Relaxed structures from a DFT study of Ni(tmeda) adsorbed on Al/Ni-terminated NiAl(110)

They can include metastable forms and reference structures, such as a clean host or a free molecule. Learned potentials proposed many of the starting structures, and made any amorphous part.

A slab (Al32C6H16N2Ni33), relaxed in rev-vdW-DF2 with the first 32 atoms held:
89
Lattice="9.9787 0 0 -3.3262 9.408 0 0 0 25" pbc="T T F"
Ni 0 0 6
Al 2.495 0 6
Ni 4.989 0 6
Al 7.484 0 6
Al -0.832 2.352 6
Ni 1.663 2.352 6
Al 4.158 2.352 6
Ni 6.652 2.352 6
Ni -1.663 4.704 6
Al 0.832 4.704 6
Ni 3.326 4.704 6
Al 5.821 4.704 6
Al -2.495 7.056 6
Ni 0 7.056 6
Al 2.495 7.056 6
Ni 4.989 7.056 6
Al 0.832 1.176 8.037
Ni 3.326 1.176 8.037
Al 5.821 1.176 8.037
Ni 8.316 1.176 8.037
Ni 0 3.528 8.037
Al 2.495 3.528 8.037
Ni 4.989 3.528 8.037
Al 7.484 3.528 8.037
Al -0.832 5.88 8.037
Ni 1.663 5.88 8.037
Al 4.158 5.88 8.037
Ni 6.653 5.88 8.037
Ni -1.663 8.232 8.037
Al 0.832 8.232 8.037
Ni 3.326 8.232 8.037
Al 5.821 8.232 8.037
Ni 0.014 0.008 10.047
Ni 1.664 2.337 10.049
Al 4.166 2.362 10.045
Ni 6.673 2.361 10.017
Ni 3.326 4.722 10.024
Al 5.821 4.704 10.039
Ni 8.316 4.686 10.024
Ni 4.968 7.047 10.017
Al 7.475 7.044 10.043
Ni -0.002 7.071 10.049
Ni 1.649 9.399 10.047
Al 2.494 0 10.096
Al 7.484 0 10.06
Al -0.818 2.346 10.061
Al 0.832 4.704 10.064
Al 2.481 7.062 10.061
Ni 3.38 1.239 12.019
Ni 8.347 1.177 11.99
Ni 0.009 3.5 12
Ni 5.012 3.56 11.972
Ni 6.63 5.847 11.971
Ni 1.654 5.907 12
Ni -1.719 8.165 12.016
Ni 3.294 8.231 11.99
Al 5.85 1.192 12.095
Al 2.495 3.554 12.113
Al -0.832 5.852 12.112
Al 5.791 8.216 12.093
Al 0.883 1.145 12.249
Al 7.494 3.52 12.174
Al 4.147 5.888 12.174
Al 0.778 8.261 12.249
Ni -0.838 9.403 13.906
H 7.321 6.654 14.544
H 4.317 2.728 14.551
H 5.489 0.719 14.789
H 6.137 8.657 14.778
H 2.692 2.942 15.25
H -1.035 6.448 15.249
C 3.675 2.475 15.405
C -2.022 6.909 15.401
N 3.519 1.009 15.497
N -1.874 8.376 15.495
C 4.864 0.407 15.635
H 0.151 0.66 15.613
H 1.485 8.718 15.618
C 6.756 8.971 15.627
H 4.128 2.875 16.336
H 7.502 6.506 16.33
H 5.342 0.742 16.578
H 6.276 8.632 16.568
C 2.71 0.711 16.699
H 1.843 1.388 16.692
H -0.205 8.001 16.703
C -1.072 8.678 16.701
H 3.291 0.93 17.619
H -1.658 8.463 17.617

A slab (Al32C6H16N2Ni33), relaxed in rev-vdW-DF2 with the first 32 atoms held:
89
Lattice="9.9787 0 0 -3.3262 9.408 0 0 0 25" pbc="T T F"
Ni 0 0 6
Al 2.495 0 6
Ni 4.989 0 6
Al 7.484 0 6
Al -0.832 2.352 6
Ni 1.663 2.352 6
Al 4.158 2.352 6
Ni 6.652 2.352 6
Ni -1.663 4.704 6
Al 0.832 4.704 6
Ni 3.326 4.704 6
Al 5.821 4.704 6
Al -2.495 7.056 6
Ni 0 7.056 6
Al 2.495 7.056 6
Ni 4.989 7.056 6
Al 0.832 1.176 8.037
Ni 3.326 1.176 8.037
Al 5.821 1.176 8.037
Ni 8.316 1.176 8.037
Ni 0 3.528 8.037
Al 2.495 3.528 8.037
Ni 4.989 3.528 8.037
Al 7.484 3.528 8.037
Al -0.832 5.88 8.037
Ni 1.663 5.88 8.037
Al 4.158 5.88 8.037
Ni 6.653 5.88 8.037
Ni -1.663 8.232 8.037
Al 0.832 8.232 8.037
Ni 3.326 8.232 8.037
Al 5.821 8.232 8.037
Ni 5.004 0.004 10.05
Ni 6.65 2.336 10.048
Al -0.824 2.364 10.044
Ni 1.681 2.358 10.023
Ni -1.662 4.727 10.017
Al 0.832 4.704 10.038
Ni 3.325 4.681 10.017
Al 2.487 7.044 10.044
Ni -0.018 7.051 10.023
Ni 4.992 7.072 10.048
Ni 6.638 9.404 10.049
Al 2.495 0 10.065
Al 7.484 0 10.101
Al 4.169 2.341 10.061
Al 5.821 4.704 10.06
Al 7.473 7.067 10.061
Ni 3.357 1.178 11.999
Ni 8.364 1.256 12.021
Ni 4.999 3.497 11.991
Ni 0.024 3.561 11.971
Ni 1.639 5.847 11.971
Ni 6.643 5.911 11.991
Ni -1.693 8.23 11.999
Ni 3.278 8.152 12.021
Al 0.858 1.186 12.112
Al 7.489 3.563 12.096
Al 4.153 5.845 12.096
Al 0.805 8.222 12.112
Al 2.506 3.521 12.174
Al -0.843 5.887 12.174
Al 5.87 1.136 12.251
Al 5.773 8.272 12.251
Ni 7.485 0.001 13.906
H -0.48 2.599 14.546
H 2.15 6.808 14.547
H 7.219 3.079 14.786
H 4.431 6.333 14.789
H 0.238 1.131 15.256
H 1.429 8.275 15.255
C -0.516 1.917 15.406
C 2.184 7.491 15.406
N 8.121 1.307 15.502
N 3.525 8.104 15.502
H 6.103 1.997 15.631
C 7.127 2.393 15.638
C 4.521 7.02 15.64
H 5.544 7.418 15.633
H -0.282 2.481 16.332
H 1.951 6.927 16.333
H 7.3 2.96 16.576
H 4.348 6.454 16.579
H 5.956 0.163 16.699
C 8.094 0.447 16.706
C 3.548 8.965 16.705
H 5.686 9.25 16.703
H 8.115 1.069 17.624
H 3.526 8.344 17.624

A slab (Al32C6H16N2Ni33), relaxed in rev-vdW-DF2 with the first 32 atoms held:
89
Lattice="9.9787 0 0 -3.3262 9.408 0 0 0 25" pbc="T T F"
Ni 0 0 6
Al 2.495 0 6
Ni 4.989 0 6
Al 7.484 0 6
Al -0.832 2.352 6
Ni 1.663 2.352 6
Al 4.158 2.352 6
Ni 6.652 2.352 6
Ni -1.663 4.704 6
Al 0.832 4.704 6
Ni 3.326 4.704 6
Al 5.821 4.704 6
Al -2.495 7.056 6
Ni 0 7.056 6
Al 2.495 7.056 6
Ni 4.989 7.056 6
Al 0.832 1.176 8.037
Ni 3.326 1.176 8.037
Al 5.821 1.176 8.037
Ni 8.316 1.176 8.037
Ni 0 3.528 8.037
Al 2.495 3.528 8.037
Ni 4.989 3.528 8.037
Al 7.484 3.528 8.037
Al -0.832 5.88 8.037
Ni 1.663 5.88 8.037
Al 4.158 5.88 8.037
Ni 6.653 5.88 8.037
Ni -1.663 8.232 8.037
Al 0.832 8.232 8.037
Ni 3.326 8.232 8.037
Al 5.821 8.232 8.037
Ni 9.973 0.003 10.02
Ni 1.662 2.34 10.012
Al 4.168 2.346 10.05
Ni 6.657 2.35 10.031
Ni 3.323 4.709 10.04
Ni 0.006 7.049 10.028
Ni 4.999 7.06 10.016
Al 7.486 -0.001 10.061
Al -0.831 2.349 10.057
Ni -1.642 4.711 10.055
Al 0.837 4.702 10.067
Al 5.832 4.699 10.053
Al -2.482 7.058 10.068
Al 2.498 7.05 10.072
Al -0.831 9.395 10.064
Ni 1.663 9.387 10.053
Ni 3.347 1.169 11.974
Ni 8.33 1.17 11.994
Ni 0.009 3.497 11.985
Ni 5.007 3.517 11.984
Ni 1.735 5.817 12.027
Ni 6.665 5.865 11.982
Ni -1.652 8.226 12.003
Ni 3.356 8.232 11.996
Al 0.846 1.166 12.135
Al 2.517 3.487 12.104
Al 4.197 5.877 12.119
Al 5.832 8.224 12.136
Al 5.839 1.173 12.163
Al 7.495 3.517 12.168
Al -0.816 5.864 12.213
Al 0.854 8.222 12.18
Ni 0.576 6.69 13.964
H -2.027 8.56 14.486
H 3.243 4.683 14.668
H 3.343 0.252 14.763
H 1.117 3.661 14.772
H -2.335 6.965 15.207
H 3.513 6.308 15.344
C -1.837 7.93 15.367
C 3.003 5.348 15.507
N -0.382 7.727 15.515
N 1.547 5.563 15.577
C 0.262 9.055 15.647
C 0.874 4.252 15.665
H -0.217 4.372 15.683
H 1.354 8.957 15.694
H -2.251 8.425 16.269
H 3.374 4.885 16.445
H 3.223 0.16 16.56
H 1.202 3.707 16.575
H -0.878 6.092 16.725
C -0.153 6.918 16.735
C 1.259 6.38 16.774
H 1.983 7.208 16.795
H -0.358 7.524 17.641
H 1.415 5.785 17.698

A slab (Al32C6H16N2Ni33), relaxed in rev-vdW-DF2 with the first 32 atoms held:
89
Lattice="9.9787 0 0 -3.3262 9.408 0 0 0 25" pbc="T T F"
Ni 0 0 6
Al 2.495 0 6
Ni 4.989 0 6
Al 7.484 0 6
Al -0.832 2.352 6
Ni 1.663 2.352 6
Al 4.158 2.352 6
Ni 6.652 2.352 6
Ni -1.663 4.704 6
Al 0.832 4.704 6
Ni 3.326 4.704 6
Al 5.821 4.704 6
Al -2.495 7.056 6
Ni 0 7.056 6
Al 2.495 7.056 6
Ni 4.989 7.056 6
Al 0.832 1.176 8.037
Ni 3.326 1.176 8.037
Al 5.821 1.176 8.037
Ni 8.316 1.176 8.037
Ni 0 3.528 8.037
Al 2.495 3.528 8.037
Ni 4.989 3.528 8.037
Al 7.484 3.528 8.037
Al -0.832 5.88 8.037
Ni 1.663 5.88 8.037
Al 4.158 5.88 8.037
Ni 6.653 5.88 8.037
Ni -1.663 8.232 8.037
Al 0.832 8.232 8.037
Ni 3.326 8.232 8.037
Al 5.821 8.232 8.037
Al 2.508 0.018 10.042
Ni 5.008 0.001 10.024
Ni 6.652 2.328 10.014
Ni 1.665 2.375 10.014
Ni -1.665 4.715 10.048
Ni 3.31 4.703 10.024
Al 5.809 4.686 10.043
Ni 6.656 9.395 10.048
Al -0.831 2.351 10.057
Al 4.159 2.352 10.052
Al 0.821 4.717 10.052
Al -2.494 7.055 10.111
Ni -0.01 7.059 10.051
Al 2.496 7.056 10.066
Ni 5.002 7.052 10.051
Al 4.169 9.394 10.052
Ni 8.33 1.133 11.978
Ni 3.347 1.205 11.989
Ni 4.971 3.497 11.989
Ni -0.012 3.568 11.977
Ni 6.57 5.736 12.023
Ni 1.625 5.882 11.991
Ni 3.367 8.229 11.992
Ni -1.578 8.375 12.021
Al 0.842 1.231 12.112
Al 7.476 3.472 12.113
Al 4.124 5.858 12.149
Al 0.868 8.253 12.148
Al 5.836 1.164 12.171
Al 2.482 3.539 12.17
Al -0.905 5.937 12.191
Al 5.898 8.173 12.194
Ni -2.486 7.054 13.863
H 9.143 0.515 14.572
H -0.808 4.182 14.568
H 0.48 6.114 14.763
H 4.539 7.988 14.787
H 0.819 0.616 15.233
H 7.522 4.09 15.245
C 9.791 0.212 15.409
C -1.446 4.49 15.41
N -1.502 5.963 15.488
N 6.527 8.148 15.492
C -0.12 6.48 15.608
H 5.142 6.529 15.593
H -0.109 7.577 15.572
C 5.149 7.626 15.627
H 9.38 0.636 16.349
H -1.028 4.068 16.347
H 0.34 6.133 16.556
H 4.696 7.972 16.579
H 6.779 5.708 16.685
C 7.689 6.326 16.685
C -2.649 7.793 16.681
H -1.739 8.411 16.666
H -1.725 6.077 17.607
H 6.775 8.049 17.608

A slab (Al32C6H16N2Ni33), relaxed in rev-vdW-DF2 with the first 32 atoms held:
89
Lattice="9.9787 0 0 -3.3262 9.408 0 0 0 25" pbc="T T F"
Ni 0 0 6
Al 2.495 0 6
Ni 4.989 0 6
Al 7.484 0 6
Al -0.832 2.352 6
Ni 1.663 2.352 6
Al 4.158 2.352 6
Ni 6.652 2.352 6
Ni -1.663 4.704 6
Al 0.832 4.704 6
Ni 3.326 4.704 6
Al 5.821 4.704 6
Al -2.495 7.056 6
Ni 0 7.056 6
Al 2.495 7.056 6
Ni 4.989 7.056 6
Al 0.832 1.176 8.037
Ni 3.326 1.176 8.037
Al 5.821 1.176 8.037
Ni 8.316 1.176 8.037
Ni 0 3.528 8.037
Al 2.495 3.528 8.037
Ni 4.989 3.528 8.037
Al 7.484 3.528 8.037
Al -0.832 5.88 8.037
Ni 1.663 5.88 8.037
Al 4.158 5.88 8.037
Ni 6.653 5.88 8.037
Ni -1.663 8.232 8.037
Al 0.832 8.232 8.037
Ni 3.326 8.232 8.037
Al 5.821 8.232 8.037
Ni 9.972 0.014 10.043
Ni 6.654 2.346 10.025
Ni 1.67 2.354 10.027
Ni 3.323 4.7 10.023
Ni 8.315 4.69 10.049
Al 2.493 7.047 10.048
Ni 4.988 7.047 10.012
Al -2.486 7.06 10.043
Ni 0.003 7.057 10.024
Ni 5.006 0.005 10.052
Al 7.488 0.001 10.065
Al -0.831 2.348 10.08
Al 4.167 2.351 10.072
Al 0.836 4.703 10.059
Al 5.819 4.69 10.067
Al -0.826 9.407 10.056
Ni 8.352 1.121 12.037
Ni 3.327 1.159 11.991
Ni 0.038 3.539 11.996
Ni 5 3.509 12.017
Ni 1.681 5.875 11.99
Ni 6.676 5.896 11.959
Ni -1.651 8.226 11.986
Ni 3.328 8.188 11.966
Al 0.85 1.174 12.149
Al -0.808 5.886 12.148
Al 4.176 5.862 12.128
Al 5.84 8.204 12.106
Al 5.821 1.155 12.202
Al 2.511 3.521 12.155
Al 7.513 3.538 12.158
Al 0.836 8.218 12.157
Ni 7.135 2.084 13.956
H 6.643 5.271 14.528
H 4.02 8.22 14.514
H 4.718 3.935 14.665
H 9.377 0.014 14.837
H 8.164 4.777 15.315
H 2.512 8.775 15.267
C 7.07 4.78 15.415
C 3.6 8.705 15.407
N 6.572 3.391 15.503
N 7.498 0.646 15.556
H 4.673 2.418 15.574
C 5.094 3.431 15.566
C 8.962 0.529 15.713
H 9.43 1.522 15.765
H 6.781 5.35 16.322
H 3.82 8.084 16.3
H 4.763 3.985 16.469
H 5.884 9.362 16.63
H 5.823 1.066 16.738
C 6.901 1.285 16.747
C 7.13 2.78 16.732
H 8.207 3.004 16.753
H 6.679 3.246 17.631
H 7.316 0.844 17.677
